Relaxed structures from a DFT study of As on Si's site at the 90° Shockley partial in Si (Fd-3m)

They can include metastable forms and reference structures, such as a clean host or a free molecule. Learned potentials proposed many of the starting structures, and made any amorphous part.

The defect in the dipole's cell (AsSi575, net moment 0.9 μB), relaxed in r2SCAN:
576
Lattice="18.8602 -18.9094 0.0129 21.0645 18.9094 -0.0214 0 0 15.3992" pbc="T T T"
Si 19.641 -16.15 0.019
Si 21.829 -15.348 0.019
Si 15.069 -12.996 0.015
Si 21.737 -12.991 0.014
Si 17.291 -12.203 0.017
Si 23.922 -12.162 0.012
Si 10.55 -9.863 0.017
Si 17.258 -9.839 0.013
Si 23.894 -9.821 0.009
Si 19.483 -9.054 0.011
Si 19.513 -6.695 0.011
Si 26.117 -6.7 0.002
Si 8.262 -5.882 0.01
Si 15.069 -5.898 0.005
Si 21.739 -5.903 0.008
Si 28.33 -5.934 0.028
Si 28.372 -3.59 0.037
Si 15.169 -3.533 0.005
Si 21.846 -3.546 0.006
Si 3.68 -2.757 0.02
Si 17.441 -2.757 0.005
Si 24.078 -2.751 0.001
Si 17.745 -0.41 0.013
Si 1.082 0.397 0.03
Si 19.98 0.399 -0.006
Si 20.27 2.747 0.006
Si 34.013 2.708 0.015
Si 7.343 2.79 0.002
Si 13.752 2.892 0.016
Si 29.33 3.434 0.047
Si 22.517 3.546 0.005
Si 36.224 3.549 0.005
Si 15.962 3.601 0.007
Si 29.365 5.832 0.021
Si 16.022 5.937 0.01
Si 22.625 5.904 0.004
Si 31.609 6.646 0
Si 18.233 6.707 0.003
Si 24.867 6.682 0.007
Si 24.898 9.048 0.004
Si 11.643 9.059 -0.009
Si 18.252 9.054 0.006
Si 13.848 9.824 0.022
Si 20.46 9.848 -0.001
Si 27.132 9.831 0.015
Si 20.424 12.204 -0.003
Si 27.107 12.206 0.002
Si 16.021 12.938 -0.011
Si 22.633 12.995 -0.004
Si 22.536 15.354 -0.007
Si 18.1 16.135 -0.013
Si 3.349 -0.398 0.081
Si 7.633 0.428 0.072
Si 13.826 12.16 0.06
Si 30.578 -2.842 0.167
Si 13.356 0.609 0.263
Si 31.134 -0.604 0.676
Si 11.141 0.615 1.254
Si 33.34 -0.605 1.667
Si 11.723 -3.425 1.806
Si 10.584 2.866 1.759
Si 16.322 -16.146 1.942
Si 18.524 -15.345 1.944
Si 18.421 -12.989 1.939
Si 25.024 -12.961 1.923
Si 13.896 -12.253 1.939
Si 20.628 -12.199 1.937
Si 13.892 -9.861 1.93
Si 20.593 -9.844 1.933
Si 27.183 -9.822 1.907
Si 16.13 -9.063 1.939
Si 29.402 -9.099 1.926
Si 9.432 -9.04 1.943
Si 22.801 -9.043 1.935
Si 29.395 -6.779 1.935
Si 16.165 -6.688 1.941
Si 22.826 -6.694 1.932
Si 9.438 -6.636 1.931
Si 18.41 -5.908 1.937
Si 25.04 -5.909 1.927
Si 11.688 -5.824 1.869
Si 25.129 -3.558 1.928
Si 4.834 -3.534 1.95
Si 18.517 -3.546 1.939
Si 33.744 -2.895 1.931
Si 20.766 -2.751 1.929
Si 14.059 -2.703 1.909
Si 21.047 -0.4 1.912
Si 27.604 -0.425 1.888
Si 23.313 0.394 1.865
Si 37.708 0.403 1.916
Si 23.626 2.741 1.919
Si 4.076 2.76 1.934
Si 16.977 2.753 1.937
Si 32.731 3.39 1.931
Si 19.203 3.544 1.933
Si 25.916 3.495 1.916
Si 6.228 3.607 1.905
Si 12.719 3.727 1.921
Si 32.721 5.804 1.922
Si 19.305 5.899 1.929
Si 25.993 5.87 1.921
Si 12.739 6.035 1.93
Si 14.954 6.738 1.933
Si 21.528 6.697 1.928
Si 8.342 6.765 1.862
Si 28.27 9.03 1.938
Si 14.955 9.066 1.944
Si 21.56 9.057 1.927
Si 17.155 9.845 1.929
Si 23.785 9.847 1.926
Si 17.118 12.188 1.929
Si 23.758 12.212 1.924
Si 19.309 12.988 1.922
Si 25.981 13.009 1.927
Si 19.207 15.338 1.914
Si 21.393 16.143 1.915
Si 21.08 18.502 1.926
Si 31.587 -6.013 2.021
Si 27.343 -2.781 1.961
Si 7.059 -2.706 1.957
Si 14.537 -0.376 2.009
Si 4.48 0.414 2.001
Si 16.754 0.399 1.961
Si 30.383 2.652 2.032
Si 28.253 6.631 1.96
Si 31.572 -3.69 2.091
Si 6.794 -0.339 2.107
Si 29.798 0.349 2.327
Si 11.24 -0.343 3.462
Si 34.251 0.34 3.682
Si 9.472 3.681 3.694
Si 26.085 -9.071 3.839
Si 12.776 -9.03 3.847
Si 26.085 -6.743 3.85
Si 12.793 -6.632 3.825
Si 24.064 -2.757 3.847
Si 10.662 -2.649 3.754
Si 24.289 -0.404 3.824
Si 36.564 -0.417 3.786
Si 1.102 0.404 3.847
Si 26.503 0.377 3.778
Si 33.984 2.706 3.829
Si 13.693 2.781 3.827
Si 22.53 3.541 3.845
Si 36.208 3.533 3.837
Si 22.636 5.904 3.848
Si 9.451 6.006 3.764
Si 24.881 6.685 3.844
Si 24.915 9.061 3.846
Si 20.414 12.194 3.848
Si 27.15 12.253 3.847
Si 22.621 12.985 3.846
Si 22.516 15.341 3.841
Si 18.105 16.146 3.839
Si 19.647 -16.146 3.869
Si 21.833 -15.343 3.87
Si 15.062 -13.011 3.859
Si 21.733 -12.993 3.862
Si 17.286 -12.215 3.862
Si 23.925 -12.196 3.857
Si 10.549 -9.869 3.863
Si 17.259 -9.85 3.859
Si 23.886 -9.853 3.855
Si 19.483 -9.062 3.858
Si 19.515 -6.703 3.857
Si 28.299 -6.04 3.853
Si 15.053 -5.871 3.864
Si 21.738 -5.906 3.855
Si 8.325 -5.803 3.864
Si 28.322 -3.733 3.862
Si 21.841 -3.552 3.851
Si 34.814 -3.613 3.881
Si 15.13 -3.496 3.87
Si 8.313 -3.388 3.854
Si 3.653 -2.766 3.865
Si 17.422 -2.745 3.866
Si 3.335 -0.406 3.871
Si 17.729 -0.397 3.922
Si 13.438 0.423 3.9
Si 19.998 0.395 3.872
Si 20.282 2.746 3.855
Si 26.988 2.702 3.877
Si 7.298 2.892 3.857
Si 15.911 3.552 3.857
Si 29.359 5.826 3.916
Si 15.999 5.904 3.857
Si 31.608 6.638 3.855
Si 18.214 6.686 3.852
Si 11.644 6.77 3.851
Si 18.241 9.037 3.85
Si 11.638 9.09 3.858
Si 13.855 9.814 3.877
Si 20.449 9.838 3.851
Si 27.154 9.861 3.855
Si 13.839 12.137 3.909
Si 16.017 12.955 3.862
Si 30.454 -2.866 4.023
Si 29.321 3.427 3.979
Si 7.707 0.602 4.123
Si 29.9 -0.615 4.531
Si 9.912 0.606 5.123
Si 27.687 -0.609 5.523
Si 10.45 2.85 5.627
Si 11.714 -3.434 5.739
Si 33.41 -0.429 5.715
Si 37.695 0.396 5.705
Si 8.357 6.746 5.713
Si 21.101 18.51 5.743
Si 16.298 -16.155 5.787
Si 18.507 -15.357 5.793
Si 18.411 -12.998 5.79
Si 25.022 -12.946 5.796
Si 13.938 -12.207 5.784
Si 20.62 -12.209 5.789
Si 20.583 -9.854 5.786
Si 13.913 -9.832 5.771
Si 27.191 -9.831 5.759
Si 22.791 -9.061 5.779
Si 29.397 -9.069 5.792
Si 9.431 -9.045 5.79
Si 16.147 -9.05 5.782
Si 16.178 -6.684 5.779
Si 22.809 -6.715 5.781
Si 29.391 -6.747 5.799
Si 9.437 -6.645 5.786
Si 31.594 -6.003 5.841
Si 18.42 -5.908 5.781
Si 25.019 -5.942 5.774
Si 11.682 -5.831 5.763
Si 4.819 -3.551 5.78
Si 18.53 -3.551 5.78
Si 25.078 -3.607 5.777
Si 27.285 -2.891 5.762
Si 20.778 -2.752 5.78
Si 33.699 -2.792 5.784
Si 7.029 -2.709 5.771
Si 14.021 -2.697 5.818
Si 21.066 -0.404 5.791
Si 4.32 0.407 5.822
Si 16.596 0.406 5.845
Si 23.3 0.406 5.772
Si 16.964 2.747 5.784
Si 4.08 2.772 5.783
Si 23.606 2.753 5.78
Si 19.199 3.538 5.776
Si 25.876 3.532 5.78
Si 32.855 3.509 5.787
Si 6.238 3.629 5.8
Si 12.665 3.58 5.754
Si 12.707 5.926 5.761
Si 19.303 5.897 5.776
Si 25.978 5.896 5.78
Si 32.782 5.883 5.776
Si 14.92 6.691 5.783
Si 21.53 6.688 5.773
Si 28.232 6.667 5.811
Si 14.94 9.031 5.797
Si 21.56 9.049 5.773
Si 28.262 9.052 5.788
Si 17.147 9.814 5.776
Si 23.785 9.835 5.772
Si 17.121 12.156 5.772
Si 23.753 12.2 5.768
Si 19.306 12.987 5.771
Si 25.974 12.994 5.77
Si 19.212 15.343 5.766
Si 21.4 16.146 5.768
Si 31.576 -3.681 5.892
Si 6.529 -0.374 5.883
Si 14.273 -0.336 5.946
Si 30.631 2.682 5.889
Si 31.226 0.374 6.172
Si 9.818 -0.373 7.31
Si 26.767 0.338 7.536
Si 10.412 -2.681 7.596
Si 24.448 -0.41 7.64
Si 34.516 0.374 7.601
Si 9.468 3.673 7.587
Si 9.443 5.996 7.64
Si 19.641 -16.15 7.718
Si 21.829 -15.349 7.719
Si 15.07 -12.995 7.715
Si 21.737 -12.992 7.713
Si 17.291 -12.203 7.717
Si 23.922 -12.163 7.712
Si 10.55 -9.862 7.717
Si 17.259 -9.838 7.713
Si 23.894 -9.821 7.707
Si 12.784 -9.051 7.698
Si 19.484 -9.054 7.711
Si 26.102 -9.041 7.684
Si 12.815 -6.667 7.675
Si 19.514 -6.694 7.712
Si 26.117 -6.701 7.698
Si 8.262 -5.882 7.71
Si 15.069 -5.897 7.705
Si 21.74 -5.902 7.708
Si 28.33 -5.935 7.717
Si 28.369 -3.59 7.721
Si 34.803 -3.636 7.682
Si 8.188 -3.509 7.698
Si 15.169 -3.533 7.705
Si 21.847 -3.545 7.711
Si 3.68 -2.757 7.72
Si 17.441 -2.757 7.704
Si 24.081 -2.75 7.701
Si 17.745 -0.409 7.712
Si 36.724 -0.41 7.664
Si 1.083 0.397 7.729
Si 19.98 0.399 7.694
Si 20.269 2.747 7.706
Si 27.026 2.698 7.667
Si 34.014 2.709 7.714
Si 7.342 2.79 7.701
Si 13.752 2.892 7.716
Si 29.331 3.436 7.746
Si 22.517 3.546 7.705
Si 36.224 3.55 7.705
Si 15.962 3.601 7.706
Si 29.365 5.833 7.723
Si 16.022 5.937 7.708
Si 22.625 5.904 7.703
Si 31.609 6.647 7.7
Si 11.648 6.736 7.682
Si 18.233 6.707 7.702
Si 24.867 6.682 7.706
Si 24.898 9.048 7.703
Si 11.643 9.058 7.688
Si 18.253 9.053 7.704
Si 13.85 9.817 7.723
Si 20.46 9.848 7.698
Si 27.132 9.831 7.714
Si 13.83 12.151 7.746
Si 20.424 12.203 7.695
Si 27.107 12.206 7.701
Si 16.022 12.939 7.689
Si 22.633 12.995 7.695
Si 22.536 15.354 7.692
Si 18.101 16.135 7.691
Si 30.576 -2.84 7.841
Si 3.349 -0.398 7.781
Si 7.633 0.427 7.771
Si 13.356 0.609 7.962
Si 31.136 -0.605 8.36
Si 11.141 0.615 8.954
Si 33.337 -0.597 9.363
Si 11.723 -3.425 9.506
Si 10.584 2.866 9.459
Si 16.324 -16.145 9.642
Si 18.525 -15.345 9.644
Si 18.422 -12.989 9.639
Si 25.023 -12.961 9.622
Si 13.896 -12.253 9.638
Si 20.629 -12.199 9.637
Si 13.892 -9.861 9.63
Si 20.594 -9.843 9.633
Si 27.182 -9.823 9.605
Si 16.13 -9.063 9.639
Si 29.401 -9.106 9.625
Si 9.432 -9.039 9.643
Si 22.802 -9.043 9.634
Si 29.389 -6.785 9.624
Si 16.165 -6.688 9.641
Si 22.826 -6.693 9.632
Si 9.438 -6.636 9.63
Si 18.409 -5.908 9.637
Si 25.042 -5.91 9.623
Si 11.688 -5.824 9.569
Si 25.13 -3.56 9.631
Si 4.835 -3.534 9.649
Si 18.516 -3.546 9.64
Si 33.757 -2.884 9.635
Si 20.763 -2.75 9.63
Si 27.348 -2.773 9.643
Si 14.059 -2.703 9.608
Si 21.047 -0.4 9.613
Si 27.598 -0.417 9.585
Si 23.313 0.395 9.562
Si 37.71 0.404 9.614
Si 23.626 2.742 9.619
Si 4.077 2.76 9.634
Si 16.977 2.753 9.636
Si 32.733 3.391 9.63
Si 19.203 3.544 9.633
Si 25.915 3.497 9.614
Si 6.229 3.607 9.605
Si 12.719 3.726 9.621
Si 32.721 5.806 9.621
Si 19.305 5.899 9.629
Si 25.993 5.872 9.621
Si 12.739 6.034 9.629
Si 14.955 6.734 9.634
Si 21.528 6.697 9.628
Si 8.342 6.764 9.561
Si 28.27 9.031 9.638
Si 14.958 9.062 9.644
Si 21.561 9.057 9.626
Si 17.157 9.843 9.629
Si 23.785 9.847 9.626
Si 17.121 12.186 9.625
Si 23.758 12.212 9.623
Si 19.312 12.987 9.622
Si 25.982 13.009 9.627
Si 19.212 15.338 9.614
Si 21.397 16.144 9.616
Si 21.082 18.502 9.626
Si 31.588 -6.049 9.72
Si 31.603 -3.731 9.715
Si 7.06 -2.706 9.656
Si 14.537 -0.376 9.709
Si 4.48 0.414 9.701
Si 16.754 0.399 9.661
Si 30.385 2.655 9.733
Si 28.252 6.634 9.66
Si 6.794 -0.339 9.807
Si 29.795 0.349 10.007
Si 11.24 -0.343 11.162
Si 34.256 0.343 11.377
Si 9.472 3.681 11.394
Si 26.091 -9.066 11.538
Si 12.776 -9.03 11.547
Si 26.087 -6.735 11.549
Si 12.793 -6.632 11.525
Si 24.062 -2.756 11.547
Si 10.662 -2.649 11.453
Si 24.283 -0.405 11.523
Si 36.567 -0.415 11.484
Si 1.104 0.405 11.546
Si 26.494 0.383 11.474
Si 33.985 2.709 11.528
Si 13.694 2.78 11.527
Si 22.529 3.542 11.545
Si 36.21 3.533 11.536
Si 22.636 5.905 11.548
Si 9.451 6.006 11.463
Si 24.881 6.686 11.544
Si 18.242 9.035 11.55
Si 24.915 9.062 11.545
Si 20.416 12.193 11.548
Si 27.15 12.254 11.547
Si 22.623 12.985 11.546
Si 22.519 15.342 11.541
Si 18.111 16.147 11.538
Si 19.648 -16.145 11.569
Si 21.835 -15.341 11.57
Si 15.063 -13.01 11.558
Si 21.735 -12.99 11.562
Si 17.286 -12.215 11.561
Si 23.928 -12.192 11.557
Si 10.55 -9.868 11.563
Si 17.259 -9.851 11.559
Si 23.889 -9.848 11.555
Si 19.483 -9.062 11.558
Si 19.514 -6.704 11.556
Si 28.314 -6.049 11.554
Si 15.053 -5.871 11.564
Si 21.737 -5.906 11.555
Si 8.325 -5.802 11.564
Si 28.282 -3.738 11.562
Si 21.839 -3.553 11.551
Si 34.823 -3.619 11.579
Si 15.129 -3.496 11.569
Si 8.314 -3.387 11.554
Si 3.656 -2.766 11.564
Si 17.42 -2.745 11.566
Si 3.336 -0.406 11.571
Si 17.729 -0.397 11.622
Si 13.438 0.423 11.6
Si 19.998 0.396 11.572
Si 20.282 2.746 11.554
Si 26.985 2.706 11.576
Si 7.298 2.892 11.556
Si 15.911 3.55 11.557
Si 29.36 5.829 11.615
Si 16 5.903 11.558
Si 31.609 6.639 11.555
Si 18.215 6.685 11.552
Si 11.645 6.768 11.551
Si 11.638 9.088 11.558
Si 13.858 9.806 11.578
Si 20.45 9.837 11.551
Si 27.153 9.862 11.555
Si 13.849 12.129 11.611
Si 16.025 12.949 11.561
As 30.473 -2.861 11.715
Si 29.317 3.43 11.677
Si 7.707 0.602 11.823
Si 29.874 -0.544 12.248
Si 9.912 0.606 12.823
Si 27.665 -0.6 13.227
Si 10.45 2.85 13.327
Si 11.713 -3.434 13.439
Si 33.421 -0.426 13.411
Si 37.696 0.397 13.405
Si 8.357 6.746 13.413
Si 21.102 18.51 13.443
Si 16.299 -16.154 13.487
Si 18.508 -15.356 13.492
Si 18.411 -12.998 13.49
Si 25.023 -12.945 13.496
Si 13.937 -12.209 13.484
Si 20.621 -12.208 13.488
Si 20.584 -9.853 13.486
Si 13.911 -9.833 13.47
Si 27.191 -9.83 13.46
Si 16.146 -9.051 13.481
Si 22.792 -9.06 13.479
Si 29.398 -9.072 13.493
Si 9.432 -9.045 13.489
Si 16.177 -6.685 13.478
Si 22.809 -6.713 13.481
Si 29.387 -6.749 13.509
Si 9.437 -6.645 13.486
Si 31.593 -6.017 13.537
Si 18.419 -5.909 13.48
Si 25.021 -5.942 13.476
Si 11.682 -5.831 13.463
Si 4.82 -3.551 13.48
Si 18.528 -3.551 13.479
Si 25.077 -3.606 13.474
Si 27.29 -2.886 13.48
Si 20.774 -2.752 13.478
Si 33.715 -2.786 13.477
Si 7.03 -2.708 13.471
Si 14.02 -2.697 13.518
Si 21.065 -0.404 13.49
Si 4.32 0.408 13.522
Si 16.596 0.405 13.545
Si 23.298 0.407 13.472
Si 16.965 2.747 13.484
Si 4.081 2.772 13.483
Si 23.606 2.754 13.479
Si 19.199 3.538 13.476
Si 25.875 3.534 13.48
Si 32.853 3.505 13.485
Si 6.238 3.629 13.5
Si 12.665 3.58 13.454
Si 12.707 5.925 13.462
Si 19.304 5.897 13.476
Si 25.978 5.898 13.479
Si 32.78 5.88 13.475
Si 14.921 6.69 13.484
Si 21.53 6.688 13.473
Si 28.232 6.669 13.51
Si 14.941 9.03 13.5
Si 21.56 9.049 13.473
Si 28.262 9.053 13.487
Si 17.148 9.812 13.476
Si 23.785 9.835 13.472
Si 17.124 12.154 13.474
Si 23.753 12.2 13.468
Si 19.308 12.986 13.471
Si 25.974 12.994 13.47
Si 19.215 15.343 13.466
Si 21.403 16.147 13.467
Si 31.605 -3.695 13.642
Si 6.529 -0.374 13.583
Si 14.274 -0.336 13.646
Si 30.625 2.677 13.584
Si 31.242 0.368 13.89
Si 9.818 -0.373 15.01
Si 26.761 0.342 15.249
Si 10.412 -2.681 15.296
Si 24.443 -0.412 15.34
Si 34.516 0.373 15.306
Si 9.468 3.674 15.286
Si 9.443 5.997 15.34
Si 12.784 -9.052 15.397
Si 26.102 -9.04 15.385
Si 12.815 -6.667 15.375
Si 34.803 -3.638 15.389
Si 8.188 -3.508 15.398
Si 36.724 -0.41 15.363
Si 27.025 2.701 15.366
Si 11.649 6.737 15.381
